Relaxed structures from a DFT study of the aqueous cleavage of the Mo-O bond of MoO2(OH)-OMoO2OH (a cluster model of MoO3) by HF; 3 further explicit waters

They can include metastable forms and fragments. Learned potentials proposed many of the starting structures.

The reactants' complex (1 F, 9 H, 2 Mo and 10 O atoms, singlet), relaxed in B3LYP-D4 in a continuum of water:
22
pbc="F F F"
O 1.38 -0.514 2.148
Mo 1.327 -1.918 1.104
O 2.243 -3.194 1.805
O -0.325 -2.423 0.92
O 2.055 -1.453 -0.609
Mo 1.776 -0.227 -1.977
O 2.942 -0.471 -3.191
O 0.208 -0.465 -2.644
O 1.92 1.493 -1.341
F -0.134 2.453 -0.227
O -0.495 1.229 1.906
O -2.19 -0.478 0.842
O -1.699 0.866 -1.309
H -1.259 0.63 1.635
H 1.115 1.926 -0.884
H 0.293 0.588 2.041
H -0.293 1.795 1.069
H -1.087 1.595 -0.9
H -1.989 0.286 -0.522
H -1.617 -1.289 0.873
H -1.091 0.305 -1.871
H -3.08 -0.732 1.134

The products' complex (1 F, 9 H, 2 Mo and 10 O atoms, singlet), relaxed in B3LYP-D4 in a continuum of water:
22
pbc="F F F"
O 0.609 -2.419 -0.064
Mo -1.104 -2.472 0.319
O -1.705 -4.059 0.04
O -1.387 -2.072 2.132
O -1.954 -1.329 -0.707
Mo 0.076 1.685 2.208
O -0.735 0.396 3.019
O -0.9 2.182 0.864
O 1.582 1.083 1.596
F 0.357 3.134 3.382
O 1.053 0.851 -2.529
O 2.083 -0.415 -0.457
O -1.323 1.01 -1.402
H -1.15 -1.17 2.478
H 1.929 0.191 0.341
H -0.435 0.97 -1.877
H 1.076 0.349 -3.361
H 1.462 1.71 -2.728
H 1.48 -1.25 -0.313
H 1.739 0.07 -1.271
H -1.172 1.513 -0.535
H -1.581 0.039 -1.136

An intermediate (1 F, 9 H, 2 Mo and 10 O atoms, singlet), relaxed in B3LYP-D4 in a continuum of water:
22
pbc="F F F"
O -1.897 -1.199 -1.937
Mo -2.24 -0.433 -0.285
O -1.845 -1.523 0.983
O -3.907 -0.085 -0.205
O -1.27 1.114 -0.087
Mo 0.412 2.04 -0.396
O 0.551 1.823 -2.073
O -0.161 3.629 -0.212
O 1.299 -0.077 -0.176
F 2.249 2.417 0.019
O 0.493 -0.867 2.305
O 0.419 1.798 1.916
O 0.646 -1.862 -2.179
H 0.851 -1.411 3.023
H 1.14 -0.518 0.691
H 0.895 -2.787 -2.019
H 1.056 -0.725 -0.879
H 1.042 -1.63 -3.035
H 1.157 2.243 2.363
H -0.366 -1.261 2.042
H -0.962 -1.544 -2.087
H 0.439 0.857 2.227
